Relaxed structures from a DFT study of interstitial H in amorphous In-Ga-Zn oxide (In:Ga:Zn = 1:3:6)

They can include metastable forms and reference structures, such as a clean host or a free molecule. Learned potentials proposed many of the starting structures, and made any amorphous part.

A periodic cell (Ga21HIn7O84Zn42, charge +1), relaxed in r2SCAN:
155
Lattice="12.5287 0 0 0 12.5287 0 0 0 12.5287" pbc="T T T"
Zn 9.295 4.328 0.035
O 4.621 7.101 0.015
O 4.922 4.144 0.054
O 1.679 5.112 0.133
O 10.438 5.974 0.064
O 4.649 12.027 0.242
Zn 11.666 1.809 0.256
In 8.456 8.86 0.524
Zn 3.627 5.487 0.643
Ga 9.42 12.165 0.606
O 7.381 5.15 0.844
O 6.555 1.873 0.865
O 3.218 9.331 0.939
O 10.527 3.184 0.957
O 6.605 9.691 1.023
Zn 4.972 8.555 1.345
O 9.693 10.426 1.255
Ga 6.359 3.631 1.363
O 0.161 9.98 1.463
Zn 4.955 0.768 1.7
O 0.213 0.929 1.677
Zn 1.87 2.085 1.658
Zn 1.466 8.445 1.654
O 0.106 6.645 1.754
Zn 1.106 11.714 1.819
Ga 1.244 5.223 2.031
Zn 10.7 6.759 2.028
O 9.391 0.637 2.12
O 8.789 7.546 2.054
O 2.94 5.832 2.376
Ga 11.153 10.159 2.468
O 3.328 1.234 2.568
O 0.973 3.552 2.632
Zn 7.979 5.856 2.588
O 8.121 3.129 2.744
Ga 10.014 3.413 2.684
Zn 7.026 10.765 2.678
O 6.449 12.5 2.684
Ga 7.769 1.246 2.789
O 5.217 3.578 2.754
Zn 11.226 0.785 2.981
O 9.928 5.236 3.058
O 4.965 7.972 3.148
O 10.983 8.54 3.313
O 1.968 8.136 3.593
O 1.983 11.397 3.585
O 11.389 11.534 3.644
Ga 3.479 7.024 3.657
Zn 9.067 8.511 3.828
O 10.979 2.456 3.958
O 7.587 9.677 4.04
Ga 2.759 0.481 4.106
Ga 5.317 4.611 4.176
O 7.019 5.423 4.2
Zn 0.088 8.099 4.437
Zn 5.791 9.059 4.489
Zn 2.557 9.769 4.599
O 7.851 1.405 4.672
In 0.607 3.076 4.658
Zn 7.695 3.412 4.754
O 1.181 1.111 4.873
Zn 10.066 5.684 4.95
O 4.295 5.898 4.884
Zn 0.315 11.715 4.917
O 4.307 10.033 5.335
O 4.064 0.502 5.395
O 1.613 4.832 5.383
O 11.75 6.646 5.361
O 9.024 7.348 5.388
O 0.722 9.697 5.447
O 5.749 3.386 5.643
Zn 7.156 6.725 5.649
O 9.136 4.142 5.813
Zn 10.358 2.568 5.911
Ga 8.034 0.308 6.11
Ga 5.125 1.733 6.191
O 11.909 3.683 6.28
O 6.39 8.412 6.283
Ga 0.133 5.394 6.363
Zn 3.05 5.694 6.371
O 8.699 11.159 6.423
Zn 4.725 11.545 6.484
O 3.084 7.582 6.702
Zn 7.935 9.479 6.662
Zn 10.266 7.727 6.845
O 6.345 0.468 6.926
O 9.561 1.101 6.903
Zn 4.563 8.7 7.004
O 12.342 11.798 6.951
Ga 0.244 9.949 7.201
Zn 10.369 11.688 7.318
Zn 5.769 4.397 7.411
O 7.116 5.816 7.369
O 11.107 9.295 7.571
O 3.856 4.641 7.838
In 8.974 4.7 7.834
O 10.598 6.018 7.765
O 4.418 1.97 7.906
O 0.797 6.176 7.924
Zn 0.71 0.578 8.124
O 4.322 10.603 8.119
O 1.271 2.523 8.229
O 8.663 8.469 8.235
Zn 2.008 7.684 8.261
Ga 3.01 3.012 8.442
O 7.115 3.393 8.498
O 1.407 9.483 8.497
Zn 6.165 1.576 8.828
Zn 9.417 1.593 8.818
O 10.131 3.357 8.932
In 7.164 7.218 8.967
O 5.36 8.193 9.024
Ga 11.891 6.114 9.062
O 11.431 0.875 9.151
Zn 2.561 10.832 9.184
O 9.705 11.289 9.274
In 12.082 2.956 9.419
O 1.921 0.021 9.504
H 4.061 7.561 9.524
In 10.265 9.197 9.564
Ga 5.125 9.909 9.631
O 7.844 0.996 9.739
Zn 4.026 5.366 9.7
O 8.485 5.692 9.823
O 3.2 7.112 9.84
Zn 7.979 11.625 9.971
Ga 7.291 4.236 10.128
O 3.202 3.642 10.248
O 5.92 5.515 10.228
O 12.472 4.892 10.35
O 11.353 7.409 10.256
Ga 11.09 12.062 10.359
O 6.534 10.58 10.479
O 11.738 10.381 10.627
O 5.599 1.866 10.743
O 3.613 9.945 10.768
Zn 9.623 6.68 11.014
O 8.802 8.452 11.1
Zn 1.682 0.707 11.264
O 0.295 2.195 11.261
O 8.07 3.27 11.46
Zn 1.555 3.634 11.474
Ga 7.252 1.558 11.61
Ga 4.249 2.72 11.584
Zn 3.085 8.091 11.62
O 10.692 0.266 11.992
In 12.503 6.383 12.014
Zn 0.411 9.937 11.982
Zn 6.05 5.899 12.135
O 1.181 8.105 12.11
O 7.885 12.325 12.119
Zn 6.269 11.195 12.305
O 2.738 2.044 12.376
Ga 3.334 10.851 12.431
O 1.647 11.574 12.369

A periodic cell (Ga21HIn7O84Zn42, charge +1), relaxed in HSE06:
155
Lattice="12.5287 0 0 0 12.5287 0 0 0 12.5287" pbc="T T T"
O 4.905 4.146 0.038
Zn 9.297 4.311 0.025
O 10.438 5.958 0.039
O 4.618 7.092 0.017
O 1.662 5.105 0.127
Zn 11.665 1.804 0.254
O 4.654 11.993 0.266
In 8.475 8.871 0.539
Zn 3.618 5.483 0.644
Ga 9.411 12.176 0.611
O 6.515 1.886 0.835
O 7.366 5.137 0.843
O 3.213 9.315 0.924
O 10.517 3.173 0.963
O 6.621 9.683 1.014
Ga 6.336 3.629 1.35
Zn 4.974 8.549 1.337
O 9.681 10.443 1.274
O 0.153 9.981 1.46
Zn 1.454 8.437 1.646
Zn 4.97 0.757 1.701
O 0.226 0.933 1.67
Zn 1.888 2.086 1.667
O 0.087 6.63 1.735
Zn 1.1 11.711 1.819
Ga 1.231 5.221 2.017
Zn 10.688 6.736 2.014
O 8.793 7.539 2.043
O 9.4 0.641 2.126
O 2.91 5.862 2.356
Ga 11.153 10.165 2.47
O 3.345 1.236 2.577
O 0.987 3.56 2.643
Zn 7.978 5.841 2.578
Ga 10.004 3.404 2.686
O 5.198 3.623 2.736
Zn 7.042 10.765 2.66
O 6.481 12.509 2.685
Ga 7.798 1.236 2.833
O 8.116 3.112 2.753
Zn 11.244 0.792 2.976
O 9.918 5.224 3.061
O 4.948 7.989 3.146
O 10.979 8.554 3.313
Ga 3.47 7.032 3.639
O 1.96 8.141 3.592
O 1.986 11.41 3.591
O 11.407 11.541 3.635
Zn 9.064 8.503 3.825
O 10.978 2.457 3.952
O 7.581 9.671 4.027
Ga 2.759 0.491 4.107
Ga 5.317 4.621 4.173
O 7.016 5.426 4.2
Zn 0.076 8.113 4.444
Zn 5.79 9.059 4.493
Zn 2.553 9.775 4.589
O 7.87 1.408 4.699
In 0.613 3.082 4.656
Zn 7.692 3.422 4.758
O 1.186 1.128 4.863
O 4.277 5.9 4.856
Zn 0.318 11.716 4.924
Zn 10.077 5.677 4.954
O 4.304 10.031 5.339
O 4.057 0.507 5.4
O 1.622 4.811 5.403
O 11.762 6.639 5.362
O 9.04 7.348 5.39
O 0.72 9.705 5.457
O 5.74 3.382 5.63
Zn 7.181 6.724 5.656
O 9.133 4.14 5.827
Zn 10.358 2.568 5.901
Ga 8.034 0.316 6.136
Ga 5.116 1.735 6.191
O 11.907 3.694 6.25
O 6.397 8.41 6.284
Ga 0.147 5.391 6.36
Zn 3.063 5.692 6.365
O 8.686 11.166 6.435
Zn 4.712 11.546 6.483
O 3.102 7.569 6.729
Zn 7.938 9.479 6.685
O 6.34 0.482 6.928
O 9.565 1.102 6.918
Zn 10.274 7.718 6.856
Zn 4.567 8.707 7.003
O 12.337 11.799 6.958
Ga 0.236 9.955 7.207
Zn 10.362 11.693 7.325
Zn 5.776 4.383 7.404
O 7.126 5.804 7.368
O 11.106 9.293 7.581
O 3.862 4.633 7.835
In 8.98 4.695 7.839
O 10.589 6.011 7.771
O 4.406 1.977 7.896
O 0.785 6.182 7.921
Zn 0.703 0.578 8.146
O 4.335 10.597 8.123
O 1.261 2.531 8.247
Zn 2.006 7.686 8.266
O 8.662 8.469 8.255
Ga 3.002 3.016 8.438
O 7.12 3.395 8.498
O 1.409 9.49 8.485
Zn 6.159 1.58 8.825
Zn 9.419 1.604 8.827
O 10.142 3.363 8.936
In 7.164 7.208 8.939
O 5.381 8.19 9.038
Ga 11.886 6.11 9.057
O 11.431 0.877 9.174
Zn 2.572 10.827 9.181
O 9.707 11.285 9.284
In 12.08 2.953 9.438
O 1.926 0.015 9.508
H 4.066 7.556 9.529
In 10.274 9.2 9.57
Ga 5.132 9.902 9.633
O 7.842 1.002 9.743
Zn 4.028 5.364 9.688
O 8.474 5.704 9.82
O 3.212 7.114 9.842
Zn 7.982 11.637 9.979
Ga 7.292 4.244 10.119
O 3.2 3.639 10.239
O 5.919 5.505 10.222
O 11.356 7.407 10.244
O 12.465 4.893 10.341
Ga 11.083 12.057 10.367
O 6.533 10.59 10.469
O 11.736 10.383 10.628
O 5.584 1.854 10.733
O 3.623 9.945 10.767
Zn 9.623 6.7 11.004
O 8.849 8.483 11.134
Zn 1.689 0.703 11.268
O 0.296 2.197 11.264
O 8.058 3.272 11.448
Zn 1.566 3.627 11.468
Ga 7.236 1.565 11.604
Ga 4.25 2.722 11.573
Zn 3.081 8.089 11.622
O 10.687 0.255 11.998
In 12.495 6.373 12.004
Zn 0.41 9.931 11.983
Zn 6.038 5.888 12.126
O 1.169 8.089 12.104
O 7.882 12.34 12.125
Zn 6.276 11.188 12.295
O 2.745 2.048 12.37
Ga 3.336 10.839 12.431
O 1.656 11.564 12.37

A periodic cell (Ga21HIn7O84Zn42, charge +1), relaxed in r2SCAN:
155
Lattice="12.5287 0 0 0 12.5287 0 0 0 12.5287" pbc="T T T"
Zn 5.295 5.617 0.015
O 1.168 4.98 0.123
Zn 11.662 1.769 0.17
O 4.58 11.973 0.294
O 4.639 3.805 0.544
In 8.46 8.896 0.461
Ga 9.416 12.169 0.589
O 3.177 9.312 0.92
O 6.642 1.82 1.026
O 10.602 3.155 0.964
O 6.638 9.773 0.967
O 6.938 5.247 1.051
Zn 4.992 8.681 1.265
O 9.687 10.452 1.251
O 0.132 10.021 1.519
Zn 1.764 1.891 1.55
Ga 6.434 3.573 1.574
Zn 4.952 0.678 1.722
O 0.126 0.905 1.665
Zn 1.417 8.441 1.666
Zn 1.077 11.709 1.804
Ga 1.297 5.311 1.914
Zn 10.761 6.7 1.909
O 8.835 7.532 1.928
O 9.364 0.655 2.101
O 3.108 5.701 2.154
Zn 3.564 3.72 2.276
O 0.17 6.705 2.254
Ga 11.114 10.199 2.508
O 3.407 1.487 2.599
Ga 9.979 3.468 2.643
O 1.465 3.569 2.635
Zn 7.908 5.934 2.561
Ga 7.717 1.221 2.747
Zn 7.017 10.73 2.679
O 8.104 3.153 2.767
O 6.392 12.445 2.782
Zn 11.152 0.833 3.007
O 9.874 5.275 3.021
O 5.08 7.899 2.998
O 5.313 3.516 3.087
O 10.936 8.577 3.293
Ga 3.577 6.929 3.431
O 2.135 8.102 3.528
O 2.092 11.499 3.495
Zn 9.049 8.467 3.732
O 11.382 11.595 3.654
O 11.022 2.556 3.91
O 7.554 9.61 4.031
Ga 2.825 0.576 4.104
Zn 0.117 7.921 4.173
O 7.1 5.475 4.301
Zn 2.564 9.798 4.437
Ga 5.451 4.677 4.455
Zn 5.76 8.96 4.451
O 7.835 1.407 4.63
In 0.65 3.107 4.592
O 1.208 1.148 4.806
Zn 7.748 3.371 4.8
Zn 9.965 5.685 4.946
O 4.258 5.947 4.862
Zn 0.365 11.728 4.85
O 1.647 4.89 5.283
O 11.667 6.663 5.313
O 0.738 9.637 5.258
O 4.289 10.019 5.267
O 4.079 0.54 5.438
O 8.979 7.399 5.351
Zn 7.172 6.775 5.768
Zn 10.401 2.63 5.944
O 5.817 3.419 5.855
O 9.119 4.142 5.884
Ga 8.065 0.295 6.048
O 11.976 3.703 6.246
Ga 0.154 5.435 6.224
Ga 5.181 1.721 6.288
O 6.327 8.459 6.327
O 8.776 11.162 6.268
Zn 3.043 5.675 6.396
Zn 7.931 9.52 6.506
Zn 4.82 11.508 6.454
Zn 10.324 7.781 6.699
O 9.585 1.104 6.84
O 12.42 11.755 6.843
O 6.376 0.376 6.877
Zn 4.427 8.743 6.889
Ga 0.303 9.87 7.028
O 3.3 7.346 7.216
Zn 10.431 11.644 7.205
O 11.123 9.356 7.449
O 7.029 5.888 7.485
Zn 5.678 4.471 7.645
O 10.301 6.099 7.72
O 0.633 6.293 7.769
O 3.764 4.601 7.932
In 8.808 4.668 7.937
Zn 0.758 0.517 8.038
O 4.482 1.924 8.01
O 1.313 2.448 8.147
O 4.386 10.422 8.064
O 8.659 8.629 8.153
O 1.443 9.426 8.345
Ga 3.025 2.945 8.519
Zn 1.969 7.572 8.546
O 7.048 3.505 8.708
Zn 9.417 1.565 8.756
O 10.116 3.334 8.861
Ga 11.708 6.082 8.851
O 11.456 0.844 9.039
Zn 6.16 1.669 8.998
In 7.267 7.394 8.991
Zn 2.559 10.753 9.096
O 9.68 11.333 9.195
In 12.105 2.92 9.278
O 1.982 12.495 9.41
In 10.293 9.243 9.454
O 5.508 8.028 9.728
Ga 5.098 9.795 9.665
O 7.867 1.059 9.773
Zn 3.752 5.497 9.792
Zn 7.949 11.655 9.883
O 8.307 5.777 9.986
O 12.292 4.851 10.095
O 11.331 7.422 10.09
O 3.116 3.532 10.319
O 2.372 6.729 10.269
Ga 11.066 12.083 10.285
Ga 7.117 4.354 10.383
O 6.381 10.821 10.378
O 5.495 5.12 10.637
O 11.737 10.411 10.562
O 3.519 9.921 10.729
O 5.633 1.883 10.919
Zn 9.639 6.761 11.025
O 8.851 8.549 11.031
Zn 1.652 0.644 11.143
O 0.253 2.131 11.156
H 5.24 7.649 11.323
Zn 1.532 3.529 11.54
O 8.102 3.35 11.599
In 0.163 6.404 11.551
Zn 2.908 8.079 11.567
Ga 7.322 1.606 11.693
Ga 4.199 2.711 11.652
O 10.655 0.261 11.93
Zn 0.276 9.985 12.033
O 7.873 12.354 12.132
O 4.798 7.45 12.204
O 1.009 8.169 12.241
Zn 6.232 11.265 12.243
O 2.667 1.894 12.348
Zn 9.651 4.277 12.301
O 1.585 11.572 12.35
Ga 3.262 10.82 12.391
O 10.604 5.975 12.485

A periodic cell (Ga21HIn7O84Zn42, charge +1), relaxed in HSE06:
155
Lattice="12.5287 0 0 0 12.5287 0 0 0 12.5287" pbc="T T T"
O 1.145 4.982 0.12
Zn 11.658 1.761 0.17
O 4.586 11.939 0.317
O 4.644 3.816 0.537
In 8.475 8.902 0.484
Ga 9.409 12.176 0.591
O 3.173 9.282 0.891
O 6.642 1.827 1.025
O 10.589 3.145 0.966
O 6.651 9.764 0.96
O 6.954 5.23 1.052
Zn 4.996 8.669 1.256
O 9.675 10.465 1.27
O 0.12 10.02 1.509
Zn 1.774 1.898 1.556
Ga 6.425 3.57 1.576
Zn 4.955 0.665 1.728
O 0.14 0.908 1.656
Zn 1.4 8.434 1.655
Zn 1.069 11.702 1.805
Ga 1.286 5.314 1.905
Zn 10.752 6.684 1.911
O 8.84 7.532 1.935
O 9.364 0.661 2.098
O 3.086 5.722 2.147
O 0.157 6.7 2.242
Zn 3.563 3.754 2.264
Ga 11.114 10.206 2.509
O 3.408 1.475 2.602
Ga 9.972 3.457 2.644
O 1.468 3.581 2.637
Zn 7.913 5.925 2.561
Zn 7.031 10.735 2.661
Ga 7.725 1.224 2.755
O 8.1 3.149 2.773
O 6.408 12.452 2.784
Zn 11.161 0.836 2.994
O 9.869 5.262 3.024
O 5.055 7.919 3.002
O 5.302 3.533 3.078
O 10.936 8.598 3.307
Ga 3.562 6.942 3.425
O 2.117 8.107 3.526
O 2.085 11.503 3.502
O 11.396 11.602 3.643
Zn 9.05 8.472 3.743
O 11.022 2.553 3.9
O 7.55 9.612 4.016
Ga 2.817 0.578 4.103
Zn 0.108 7.938 4.188
O 7.091 5.478 4.301
Ga 5.447 4.683 4.448
Zn 2.558 9.799 4.439
Zn 5.763 8.972 4.452
O 7.854 1.404 4.633
In 0.655 3.11 4.587
O 1.207 1.161 4.797
Zn 7.739 3.367 4.804
O 4.241 5.938 4.836
Zn 9.971 5.678 4.946
Zn 0.36 11.725 4.86
O 1.647 4.87 5.297
O 11.677 6.653 5.317
O 0.737 9.649 5.279
O 4.286 10.018 5.27
O 4.058 0.548 5.446
O 8.994 7.399 5.36
O 5.806 3.411 5.837
Zn 7.191 6.772 5.773
Zn 10.397 2.624 5.927
O 9.114 4.136 5.888
Ga 8.059 0.296 6.053
O 11.97 3.704 6.213
Ga 0.159 5.424 6.227
Ga 5.168 1.719 6.287
O 6.337 8.454 6.323
O 8.763 11.165 6.279
Zn 3.051 5.677 6.39
Zn 7.946 9.509 6.536
Zn 4.807 11.51 6.45
Zn 10.356 7.758 6.7
O 9.574 1.107 6.848
O 6.365 0.381 6.86
Zn 4.437 8.746 6.89
O 12.406 11.759 6.855
Ga 0.293 9.882 7.044
O 3.293 7.357 7.192
Zn 10.415 11.659 7.215
O 7.04 5.874 7.483
O 11.126 9.338 7.466
Zn 5.69 4.449 7.631
O 10.312 6.084 7.729
O 0.629 6.281 7.768
O 3.774 4.599 7.923
In 8.823 4.664 7.931
O 4.477 1.94 8.005
Zn 0.746 0.521 8.062
O 4.397 10.42 8.069
O 1.301 2.46 8.171
O 8.657 8.623 8.184
O 1.443 9.437 8.344
Ga 3.018 2.957 8.516
Zn 1.971 7.577 8.531
O 7.065 3.501 8.697
Zn 9.412 1.579 8.761
O 10.125 3.341 8.866
Ga 11.718 6.079 8.857
Zn 6.148 1.675 9.009
In 7.263 7.375 8.968
O 11.449 0.848 9.063
Zn 2.571 10.753 9.099
O 9.679 11.326 9.203
In 12.099 2.917 9.305
O 1.979 12.492 9.416
In 10.296 9.242 9.462
O 5.537 8.037 9.725
Ga 5.106 9.794 9.666
O 7.86 1.063 9.775
Zn 3.765 5.5 9.777
Zn 7.948 11.667 9.885
O 8.302 5.784 9.98
O 12.296 4.853 10.102
O 11.325 7.414 10.088
O 2.406 6.743 10.247
O 3.12 3.537 10.312
Ga 11.056 12.076 10.291
Ga 7.13 4.351 10.365
O 6.382 10.824 10.373
O 5.507 5.102 10.623
O 11.729 10.41 10.564
O 3.532 9.923 10.726
O 5.623 1.879 10.925
Zn 9.627 6.775 11.017
O 8.893 8.574 11.074
Zn 1.664 0.647 11.152
O 0.255 2.137 11.166
H 5.256 7.651 11.318
Zn 1.535 3.543 11.528
Ga 4.2 2.728 11.648
O 8.097 3.345 11.584
In 0.117 6.397 11.575
Zn 2.907 8.067 11.567
Ga 7.311 1.61 11.695
O 10.65 0.25 11.935
Zn 0.284 9.977 12.024
O 7.87 12.366 12.136
O 4.825 7.444 12.195
O 0.992 8.15 12.228
Zn 6.238 11.257 12.237
O 2.672 1.914 12.346
Zn 9.642 4.264 12.306
Ga 3.266 10.804 12.389
O 1.599 11.564 12.351
Zn 5.337 5.615 12.521
O 10.583 5.969 12.475

A periodic cell (Ga21HIn7O84Zn42, charge -1), relaxed in r2SCAN:
155
Lattice="12.5287 0 0 0 12.5287 0 0 0 12.5287" pbc="T T T"
O 4.851 4.123 0.061
Zn 9.239 4.333 0.088
O 1.647 5.12 0.112
O 10.443 5.988 0.058
O 4.649 12.028 0.198
Zn 11.66 1.825 0.257
In 8.435 8.807 0.348
Zn 3.641 5.57 0.501
Ga 9.405 12.161 0.624
O 6.564 1.906 0.892
O 7.374 5.108 0.866
O 10.539 3.214 0.966
O 3.193 9.364 0.979
O 6.625 9.681 0.969
Ga 6.232 3.681 1.3
Zn 4.971 8.589 1.311
O 9.528 10.478 1.433
O 0.085 10.044 1.477
Zn 1.907 2.096 1.646
Zn 1.44 8.483 1.639
Zn 4.994 0.722 1.689
O 0.223 0.961 1.685
O 0.108 6.65 1.781
Zn 1.098 11.733 1.832
Ga 1.283 5.248 2.002
Zn 10.689 6.783 1.996
O 8.79 7.574 2.001
O 9.412 0.712 2.091
O 2.983 5.885 2.287
O 3.359 1.207 2.549
Ga 11.084 10.2 2.51
Zn 7.229 10.738 2.549
O 1.048 3.575 2.633
Zn 7.981 5.872 2.572
O 6.526 12.452 2.604
Ga 10.033 3.425 2.704
Ga 7.761 1.275 2.764
O 8.175 3.132 2.82
O 5.263 3.569 2.814
Zn 11.229 0.811 2.982
O 9.942 5.257 3.051
O 4.978 8.05 3.139
O 10.971 8.564 3.329
Ga 3.509 7.059 3.587
O 1.974 8.153 3.575
O 1.981 11.411 3.601
O 11.371 11.575 3.689
Zn 9.026 8.497 3.799
O 11.018 2.478 3.974
O 7.61 9.721 4.029
Ga 2.785 0.489 4.106
Ga 5.352 4.66 4.194
O 7.036 5.493 4.219
Zn 0.099 8.108 4.381
Zn 5.821 9.152 4.487
In 0.626 3.103 4.644
Zn 2.568 9.764 4.617
O 7.77 1.358 4.671
Zn 7.683 3.382 4.765
O 1.216 1.141 4.874
Zn 10.034 5.681 4.94
O 4.277 5.938 4.85
Zn 0.332 11.732 4.923
O 11.744 6.67 5.339
O 4.094 0.508 5.392
O 1.623 4.87 5.376
O 9.04 7.369 5.401
O 0.718 9.702 5.429
O 4.3 10.039 5.364
O 5.76 3.422 5.665
Zn 7.167 6.77 5.706
O 9.123 4.135 5.805
Zn 10.38 2.597 5.961
Ga 8.018 0.267 6.103
Ga 5.139 1.755 6.196
O 11.926 3.722 6.25
O 6.413 8.475 6.272
Ga 0.146 5.427 6.356
Zn 3.053 5.755 6.364
O 8.678 11.13 6.496
Zn 4.721 11.54 6.519
Zn 10.441 7.721 6.703
O 3.045 7.617 6.762
O 6.34 0.474 6.948
O 9.57 1.071 6.856
Zn 7.953 9.439 6.878
O 12.374 11.798 6.958
Zn 4.602 8.629 7.056
Ga 0.292 9.937 7.197
Zn 10.39 11.707 7.294
O 7.094 5.878 7.428
Zn 5.756 4.451 7.455
O 11.12 9.303 7.528
O 10.54 6.062 7.734
O 3.85 4.712 7.847
In 8.93 4.724 7.817
O 4.401 2.004 7.893
O 0.707 6.261 7.901
Zn 0.735 0.595 8.137
O 1.284 2.55 8.224
O 4.344 10.632 8.169
Ga 3.022 3.089 8.445
Zn 2.109 7.628 8.439
O 7.083 3.366 8.48
O 8.598 8.546 8.512
O 1.441 9.47 8.487
O 10.172 3.305 8.725
Zn 6.15 1.567 8.822
Zn 9.393 1.579 8.783
Ga 11.815 6.151 9.046
O 5.325 8.131 8.978
O 11.45 0.902 9.142
In 7.137 7.176 9.205
Zn 2.576 10.83 9.184
O 9.736 11.333 9.267
In 12.077 2.984 9.393
O 1.937 0.027 9.513
In 10.355 9.255 9.529
Ga 5.118 9.806 9.642
O 7.84 0.968 9.719
Zn 4.008 5.587 9.716
O 8.536 5.504 9.777
Zn 7.976 11.594 9.942
Ga 7.242 4.175 10.14
O 2.685 6.84 10.087
O 3.198 3.658 10.237
O 12.364 4.917 10.326
O 5.891 5.452 10.251
O 11.185 7.414 10.271
Ga 11.116 12.097 10.352
O 6.549 10.522 10.46
O 11.886 10.454 10.504
O 5.605 1.87 10.747
O 3.602 9.925 10.78
Zn 9.489 6.611 11.04
Zn 1.679 0.724 11.263
O 0.278 2.224 11.252
O 8.096 3.222 11.448
Zn 1.566 3.66 11.431
O 7.717 7.452 11.411
Ga 4.229 2.74 11.546
Zn 3.038 8.058 11.512
H 9.505 9.372 11.463
Ga 7.247 1.549 11.629
O 10.723 0.217 12.024
In 12.505 6.406 11.986
Zn 0.381 9.995 11.999
Zn 6.3 6.254 12.081
O 7.882 12.332 12.113
O 1.105 8.17 12.162
Zn 6.266 11.173 12.271
O 2.726 2.042 12.359
Ga 3.326 10.841 12.432
O 1.647 11.598 12.388
O 4.639 7.157 12.502

A periodic cell (Ga21HIn7O84Zn42, charge -1), relaxed in HSE06:
155
Lattice="12.5287 0 0 0 12.5287 0 0 0 12.5287" pbc="T T T"
O 4.845 4.122 0.049
O 10.444 5.977 0.041
Zn 9.234 4.321 0.084
O 1.633 5.115 0.111
O 4.649 11.996 0.225
Zn 11.655 1.82 0.254
In 8.43 8.794 0.354
Zn 3.642 5.564 0.512
Ga 9.396 12.167 0.627
O 6.537 1.913 0.873
O 7.368 5.096 0.87
O 3.184 9.341 0.948
O 10.527 3.205 0.968
O 6.635 9.676 0.962
Ga 6.218 3.677 1.29
Zn 4.971 8.587 1.307
O 9.514 10.491 1.447
O 0.075 10.045 1.474
Zn 1.427 8.475 1.629
Zn 5.011 0.711 1.694
O 0.233 0.965 1.676
Zn 1.922 2.097 1.655
O 0.093 6.634 1.773
Zn 1.089 11.73 1.827
Ga 1.274 5.245 1.993
Zn 10.679 6.76 1.986
O 8.793 7.565 1.996
O 9.422 0.714 2.093
O 2.959 5.902 2.277
Ga 11.078 10.206 2.508
Zn 7.269 10.739 2.532
O 3.373 1.209 2.557
O 1.059 3.582 2.645
Zn 7.978 5.858 2.573
O 6.557 12.456 2.604
Ga 10.026 3.415 2.703
Ga 7.788 1.264 2.799
O 8.173 3.116 2.829
O 5.251 3.604 2.8
Zn 11.243 0.815 2.975
O 9.935 5.243 3.055
O 4.96 8.064 3.137
O 10.97 8.578 3.33
Ga 3.502 7.064 3.574
O 1.97 8.157 3.571
O 1.985 11.425 3.6
O 11.385 11.579 3.677
Zn 9.027 8.491 3.798
O 11.017 2.478 3.966
O 7.609 9.714 4.015
Ga 2.785 0.499 4.105
Ga 5.35 4.667 4.193
O 7.03 5.492 4.226
Zn 0.096 8.122 4.382
Zn 5.823 9.154 4.485
In 0.632 3.109 4.643
Zn 2.57 9.773 4.602
O 7.789 1.358 4.69
Zn 7.678 3.388 4.77
O 4.26 5.935 4.827
O 1.22 1.157 4.864
Zn 10.048 5.666 4.943
Zn 0.335 11.733 4.921
O 11.762 6.664 5.337
O 4.083 0.518 5.398
O 1.634 4.844 5.404
O 9.059 7.359 5.397
O 0.723 9.712 5.433
O 4.3 10.04 5.363
O 5.75 3.419 5.657
Zn 7.194 6.765 5.722
O 9.117 4.133 5.82
Zn 10.375 2.596 5.946
Ga 8.013 0.276 6.125
Ga 5.127 1.76 6.202
O 11.918 3.735 6.216
O 6.424 8.472 6.262
Ga 0.159 5.423 6.358
Zn 3.068 5.753 6.362
O 8.663 11.138 6.507
Zn 4.705 11.542 6.514
Zn 10.47 7.705 6.689
O 3.066 7.605 6.784
O 6.333 0.489 6.947
O 9.568 1.076 6.868
Zn 7.95 9.439 6.896
O 12.365 11.803 6.959
Zn 4.617 8.627 7.055
Ga 0.286 9.95 7.194
Zn 10.38 11.717 7.297
O 7.108 5.873 7.441
Zn 5.767 4.445 7.453
O 11.124 9.297 7.52
O 10.541 6.057 7.734
O 3.859 4.704 7.847
In 8.941 4.727 7.824
O 4.385 2.01 7.889
O 0.697 6.265 7.902
Zn 0.721 0.601 8.155
O 1.27 2.563 8.242
O 4.349 10.64 8.171
Ga 3.013 3.094 8.444
Zn 2.099 7.638 8.438
O 7.084 3.365 8.484
O 8.6 8.55 8.53
O 1.436 9.485 8.476
O 10.183 3.316 8.735
Zn 6.141 1.571 8.827
Zn 9.393 1.595 8.79
Ga 11.81 6.152 9.045
O 5.364 8.152 8.973
O 11.443 0.902 9.165
In 7.148 7.175 9.21
Zn 2.585 10.832 9.18
O 9.734 11.321 9.273
In 12.073 2.984 9.415
O 1.93 0.023 9.514
In 10.365 9.252 9.51
Ga 5.123 9.815 9.638
O 7.84 0.977 9.723
Zn 4.011 5.585 9.705
O 8.541 5.507 9.774
Zn 7.978 11.609 9.948
Ga 7.249 4.184 10.131
O 2.711 6.857 10.079
O 3.198 3.654 10.232
O 5.899 5.453 10.244
O 12.356 4.925 10.323
O 11.179 7.42 10.256
Ga 11.102 12.088 10.359
O 11.861 10.445 10.513
O 6.541 10.546 10.452
O 5.588 1.849 10.745
O 3.61 9.93 10.773
Zn 9.492 6.63 11.033
Zn 1.683 0.72 11.266
O 0.277 2.23 11.255
O 8.08 3.224 11.441
Zn 1.578 3.653 11.433
O 7.716 7.45 11.411
Ga 4.23 2.74 11.538
Zn 3.037 8.058 11.519
H 9.524 9.345 11.507
Ga 7.232 1.555 11.626
O 10.716 0.208 12.027
In 12.496 6.392 11.987
Zn 0.375 9.982 11.998
Zn 6.3 6.248 12.073
O 7.88 12.346 12.118
O 1.084 8.15 12.156
Zn 6.271 11.171 12.268
O 2.729 2.047 12.353
Ga 3.324 10.831 12.426
O 1.651 11.587 12.385
O 4.644 7.145 12.512
